Relaxed structures: amorphous Fe52Co28Zr20

A learned potential made each cell by melting and quenching, and DFT then relaxed it at 0 K.

A cell of the glass, with its volume free (28 Co, 52 Fe and 20 Zr atoms), relaxed in r2SCAN:
100
Lattice="11.111 0 0 0 11.111 0 0 0 11.111" pbc="T T T"
Fe 11.077 5.933 0.186
Fe 8.11 3.231 0.346
Fe 5.626 10.301 0.28
Co 1.124 9.845 0.683
Fe 0.218 0.93 1.028
Fe 1.873 2.921 1.01
Fe 10.538 3.617 0.969
Fe 8.789 5.549 1.068
Zr 6.602 7.676 1.11
Fe 4.141 3.832 1.205
Co 3.799 6.51 1.34
Co 8.97 1.347 1.394
Zr 9.938 8.167 1.374
Fe 7.809 10.332 1.364
Fe 6.324 4.874 1.479
Fe 1.44 7.402 1.5
Fe 3.645 8.823 1.513
Zr 3.354 0.396 1.76
Zr 6.275 1.858 1.875
Co 1.911 4.985 2.256
Co 5.817 9.996 2.632
Fe 8.557 3.729 2.669
Fe 10.087 10.502 2.703
Fe 10.805 5.699 2.856
Co 0.401 3.318 3.04
Fe 1.436 9.643 2.985
Fe 1.118 1.09 3.144
Co 4.069 5.341 3.345
Co 5.074 7.512 3.276
Co 8.195 8.933 3.312
Fe 9.843 1.665 3.506
Zr 8.162 6.337 3.56
Fe 7.737 0.184 3.701
Zr 3.243 2.86 3.748
Fe 5.934 4.044 3.748
Fe 3.899 9.533 3.943
Zr 2.168 7.085 3.984
Fe 10.547 8.238 4.12
Fe 5.271 0.719 4.206
Fe 7.53 2.452 4.453
Co 2.74 0.39 4.572
Co 9.893 3.937 4.62
Fe 1.324 4.549 4.919
Fe 0.155 10.852 4.877
Co 5.915 6.155 4.966
Zr 6.424 9.112 5.181
Co 0.798 2.167 5.349
Fe 9.014 10.044 5.347
Fe 2.052 9.257 5.445
Fe 10.58 6.032 5.556
Fe 5.429 2.717 5.737
Fe 7.777 4.705 5.693
Fe 9.198 1.348 5.756
Fe 8.582 7.365 5.929
Fe 6.827 0.478 6.047
Zr 3.824 5.033 6.042
Fe 4.175 7.994 6.048
Fe 4.263 10.772 6.272
Co 3.188 2.306 6.562
Fe 1.814 0.14 6.689
Zr 10.933 8.852 6.84
Co 7.604 2.715 6.868
Fe 2.02 7.009 6.866
Co 6.424 7.086 6.976
Co 10.736 0.595 7.194
Zr 10.131 3.495 7.208
Co 1.495 4.303 7.228
Co 2.877 9.177 7.701
Zr 5.954 4.704 8.046
Fe 8.401 5.686 7.988
Fe 1.278 2.054 8.098
Fe 8.44 8.218 8.111
Zr 5.629 1.517 8.228
Co 4.329 7.102 8.247
Zr 8.552 10.956 8.18
Zr 10.974 6.251 8.441
Zr 5.6 9.576 8.417
Co 3.289 0.489 8.497
Co 2.763 5.572 8.705
Co 7.846 2.948 9.117
Zr 0.845 10.513 9.187
Fe 6.578 7.179 9.342
Zr 3.397 3.253 9.391
Fe 0.791 3.914 9.703
Fe 10.33 8.573 9.794
Zr 10.162 1.863 9.924
Fe 9.527 4.526 9.918
Zr 2.146 7.76 10.023
Co 8.822 6.897 10.206
Co 7.842 9.246 10.274
Co 7.218 5.183 10.368
Fe 4.743 5.686 10.447
Fe 3.361 10.182 10.382
Fe 7.342 0.91 10.512
Fe 1.97 1.238 10.47
Co 4.767 8.205 10.535
Co 4.606 1.188 10.63
Fe 5.838 3.236 10.552
Fe 9.679 10.554 11.017
Fe 2.281 5.235 11.072

A cell of the glass, with its volume free (28 Co, 52 Fe and 20 Zr atoms), relaxed in r2SCAN:
100
Lattice="11.1086 0 0 0 11.1086 0 0 0 11.1086" pbc="T T T"
Zr 4.313 10.052 0.018
Fe 10.882 0.329 0.343
Fe 0.228 2.779 0.321
Co 0.659 5.125 0.365
Co 0.961 7.632 0.368
Fe 7.237 9.116 0.454
Zr 9.166 4.352 0.91
Fe 9.949 8.855 0.874
Fe 8.485 0.127 1.064
Zr 6.747 2.374 1.055
Fe 3.13 8.002 1.311
Zr 2.892 3.496 1.398
Co 1.665 10.194 1.456
Fe 6.659 5.205 1.703
Co 9.636 2.013 1.915
Co 4.299 5.805 1.906
Co 8.206 7.024 1.923
Fe 3.504 0.882 2
Fe 10.572 6.461 2.014
Fe 6.01 10.909 1.996
Co 1.035 1.475 2.162
Fe 1.907 6.159 2.255
Zr 5.698 8.064 2.457
Fe 0.426 4.109 2.77
Co 0.976 8.402 2.771
Fe 7.961 9.501 2.778
Fe 3.698 9.793 2.839
Zr 10.361 10.662 2.968
Co 7.842 0.808 3.277
Co 7.481 3.216 3.298
Fe 4.945 4.028 3.324
Co 9.742 8.051 3.47
Fe 2.343 2.385 3.942
Co 6.262 5.822 3.908
Fe 2.759 4.723 3.989
Zr 5.081 1.564 4.075
Zr 8.906 5.181 4.097
Fe 3.866 6.813 4.107
Fe 0.368 6.268 4.32
Co 7.587 7.752 4.4
Zr 1.915 10.951 4.38
Zr 10.246 2.204 4.478
Co 2.008 7.938 4.784
Fe 11.091 9.038 5.115
Zr 6.258 10.214 5.136
Fe 3.86 9.248 5.213
Fe 8.803 9.8 5.237
Co 0.933 3.753 5.27
Fe 6.454 3.712 5.351
Fe 7.803 1.464 5.456
Fe 5.63 7.629 5.622
Co 9.423 7.267 5.696
Fe 3.571 3.259 5.924
Fe 4.708 5.388 5.899
Fe 10.593 0.101 6.112
Fe 2.032 5.666 6.117
Co 7.331 5.87 6.172
Fe 3.861 0.43 6.473
Fe 10.677 4.965 6.639
Fe 1.615 1.475 6.688
Co 0.378 7.342 6.733
Co 5.872 1.797 6.821
Fe 3.441 7.333 6.848
Co 7.516 8.424 6.915
Fe 10.597 2.38 7.229
Zr 1.848 9.456 7.275
Zr 8.269 3.369 7.417
Co 9.856 9.095 7.364
Fe 4.819 9.272 7.466
Co 1.522 3.877 7.616
Fe 5.738 4.099 7.709
Zr 7.906 0.005 7.845
Fe 3.518 5.195 8.166
Zr 9.077 6.336 8.188
Zr 5.909 6.706 8.285
Zr 3.743 2.453 8.504
Fe 5.243 0.225 8.614
Zr 10.985 0.099 8.772
Co 2.778 0.113 8.895
Zr 1.175 6.404 8.902
Fe 1.004 2.186 9.192
Fe 6.515 2.3 9.299
Fe 3.583 7.985 9.322
Fe 10.471 4.078 9.352
Co 8.343 8.289 9.411
Fe 6.23 9.108 9.374
Fe 10.74 8.564 9.478
Co 7.694 4.389 9.888
Fe 2.12 4.024 10.004
Co 9.032 10.264 10.132
Co 9.092 1.924 10.226
Fe 1.731 9.499 10.277
Fe 6.79 0.201 10.489
Zr 5.136 4.603 10.493
Fe 9.906 6.617 10.739
Fe 7.392 6.656 10.824
Fe 4.566 1.636 10.941
Fe 2.153 0.976 10.997
Fe 2.915 6.109 10.981
Co 5.127 7.379 10.993

A cell of the glass, with its volume free (28 Co, 52 Fe and 20 Zr atoms), relaxed in r2SCAN:
100
Lattice="11.1243 0 0 0 11.1243 0 0 0 11.1243" pbc="T T T"
Co 2.173 8.209 0.091
Co 6.98 2.875 0.206
Fe 1.122 6.055 0.159
Fe 5.763 6.485 0.173
Fe 2.522 4.054 0.346
Fe 4.504 8.54 0.357
Co 4.895 4.31 0.645
Zr 7.219 9.416 0.629
Co 3.86 10.789 0.64
Fe 9.9 5.825 0.954
Fe 1.699 1.995 1.143
Fe 4.249 2.124 1.145
Co 7.26 5.12 1.13
Zr 1.107 10.448 1.055
Co 5.929 0.554 1.195
Fe 10.538 1.626 1.48
Fe 8.225 1.099 1.566
Fe 9.101 3.639 1.784
Co 9.013 7.942 1.752
Zr 3.283 6.201 1.987
Co 6.214 7.532 2.094
Fe 0.6 4.141 2.314
Fe 3.045 8.884 2.402
Co 3.034 0.262 2.739
Zr 6.504 2.906 2.736
Zr 0.366 7.36 2.656
Fe 5.296 9.851 2.672
Zr 9.715 10.247 2.808
Fe 5.542 5.324 3.035
Fe 0.851 1.112 3.246
Zr 8.228 6.269 3.324
Zr 3.127 3.114 3.38
Co 7.224 0.177 3.465
Co 7.444 8.966 3.645
Fe 4.963 0.92 3.762
Fe 1.306 9.743 3.834
Fe 5.041 7.81 4.014
Zr 9.449 2.038 4.124
Co 10.286 4.729 4.209
Fe 1.563 5.179 4.457
Fe 2.489 7.536 4.526
Co 7.838 4.103 4.679
Fe 9.57 8.307 4.715
Fe 3.62 9.88 4.724
Fe 0.771 2.826 4.923
Co 3.878 5.577 4.884
Co 11.023 11.099 5.056
Fe 2.32 0.773 5.183
Fe 5.273 3.616 5.181
Fe 6.937 1.742 5.335
Fe 5.966 10.214 5.306
Fe 6.22 5.916 5.36
Fe 0.104 6.864 5.427
Co 7.3 7.97 5.732
Fe 4.493 1.33 5.951
Fe 8.749 5.961 5.956
Zr 8.773 10.508 6.128
Zr 1.308 9.184 6.51
Zr 2.753 3.481 6.624
Zr 4.45 7.815 6.591
Fe 2.181 6.29 6.806
Co 8.868 2.499 6.86
Fe 7.073 4.115 6.879
Zr 10.946 4.583 6.874
Zr 0.307 1.219 7.225
Co 4.002 10.391 7.151
Fe 4.75 5.199 7.327
Fe 6.465 9.185 7.551
Co 5.29 2.95 7.708
Zr 9.581 7.742 7.713
Zr 6.437 0.65 7.757
Fe 6.816 6.538 7.757
Fe 3.582 1.297 8.191
Co 8.674 5.096 8.233
Co 9.141 0.84 8.693
Co 10.604 10.094 8.797
Co 10.195 3.159 8.911
Fe 1.254 7.441 8.855
Co 3.707 8.655 8.887
Fe 7.62 2.817 8.974
Fe 1.513 4.967 9.002
Fe 8.175 9.691 9.124
Fe 1.559 2.677 9.22
Zr 2.069 10.356 9.32
Fe 3.842 3.628 9.448
Fe 6.023 8.018 9.505
Co 6.237 4.762 9.569
Fe 10.473 5.814 9.565
Co 5.25 10.404 9.708
Zr 3.66 6.28 9.751
Fe 5.328 1.894 10.041
Co 0.16 1.096 10.157
Fe 8.094 6.819 10.249
Fe 7.343 0.596 10.335
Co 2.929 1.348 10.443
Fe 8.687 4.439 10.512
Fe 9.216 2.145 10.76
Zr 10.462 8.281 10.755
Fe 0.021 3.764 11.035
Fe 9.581 10.841 11.035

A cell of the glass, with its volume free (28 Co, 52 Fe and 20 Zr atoms), relaxed in r2SCAN:
100
Lattice="11.1208 0 0 0 11.1208 0 0 0 11.1208" pbc="T T T"
Co 6.46 3.415 0.241
Fe 6.671 6.968 0.233
Co 6.988 9.483 0.278
Co 2.165 8.821 0.425
Co 6.802 0.809 0.46
Fe 2.115 3.503 0.482
Fe 4.337 7.747 0.521
Fe 8.413 4.943 0.708
Fe 0.079 9.865 0.692
Zr 4.465 10.394 0.874
Fe 9.019 11.069 1.043
Zr 2.059 6 1.415
Zr 0.16 1.534 1.47
Fe 10.325 6.228 1.538
Zr 8.887 8.3 1.617
Fe 2.893 1.51 1.94
Co 4.111 3.82 1.903
Co 10.862 4.088 1.963
Fe 6.481 5.079 2.05
Fe 5.398 1.845 2.068
Zr 8.197 2.608 2.107
Co 1.914 10.472 2.123
Co 5.996 8.18 2.194
Fe 0.762 8.078 2.481
Co 3.329 8.53 2.497
Fe 4.651 6.398 2.79
Co 1.712 3.308 3.042
Fe 10.76 10.166 2.991
Zr 6.915 10.596 2.987
Fe 8.998 5.061 3.332
Fe 3.911 10.936 3.518
Fe 9.502 0.95 3.716
Fe 0.501 5.636 3.718
Co 10.043 7.55 3.825
Fe 3.242 4.773 3.922
Co 1.373 0.833 3.991
Fe 10.717 3.152 4.12
Fe 6.547 1.889 4.151
Co 5.828 4.18 4.167
Co 2.617 6.997 4.165
Zr 7.367 7.036 4.306
Fe 1.987 9.371 4.315
Fe 8.955 9.679 4.446
Zr 3.853 2.192 4.508
Zr 4.816 8.701 4.686
Fe 8.399 3.126 4.973
Fe 0.099 10.513 5.321
Fe 4.656 6.025 5.373
Fe 0.687 7.602 5.368
Fe 5.499 0.093 5.544
Co 7.951 0.589 5.587
Fe 9.911 5.761 5.587
Fe 10.077 1.433 5.945
Fe 2.909 10.76 5.999
Co 9.705 8.324 6.127
Fe 7.264 9.306 6.104
Zr 1.831 5.151 6.212
Fe 6.148 2.361 6.441
Fe 4.223 3.879 6.434
Zr 1.398 2.137 6.457
Co 10.084 3.668 6.597
Zr 7.001 4.83 6.652
Fe 5.887 7.385 6.954
Co 0.999 9.368 7.022
Zr 3.038 7.903 7.115
Co 8.344 6.967 7.229
Fe 5.064 9.663 7.372
Fe 6.908 0.112 7.616
Fe 8.229 2.315 7.61
Zr 9.732 10.497 7.661
Zr 4.118 1.194 7.814
Fe 4.428 5.694 7.966
Fe 1.341 0.225 8.228
Co 0.552 4.229 8.161
Co 9.29 5.063 8.202
Zr 11.009 7.053 8.223
Fe 10.377 2.125 8.535
Fe 3.073 3.675 8.554
Co 5.55 3.668 8.669
Zr 7.401 8.674 8.874
Co 6.763 6.018 9.113
Fe 4.949 7.87 9.327
Fe 3.373 9.899 9.273
Fe 6.642 1.791 9.386
Fe 0.929 9.344 9.457
Fe 1.464 2.223 9.587
Co 7.916 3.956 9.563
Co 5.654 10.684 9.611
Fe 1.909 5.331 9.661
Fe 8.224 0.029 9.778
Co 2.688 7.44 9.806
Fe 10.712 0.391 10.123
Fe 8.955 6.631 10.189
Fe 9.652 9.171 10.206
Zr 10.669 4.308 10.519
Co 8.895 2.145 10.632
Zr 4.245 2.058 10.704
Zr 4.55 5.225 10.723
Fe 2.006 0.197 10.837
Co 0.147 7.483 10.921
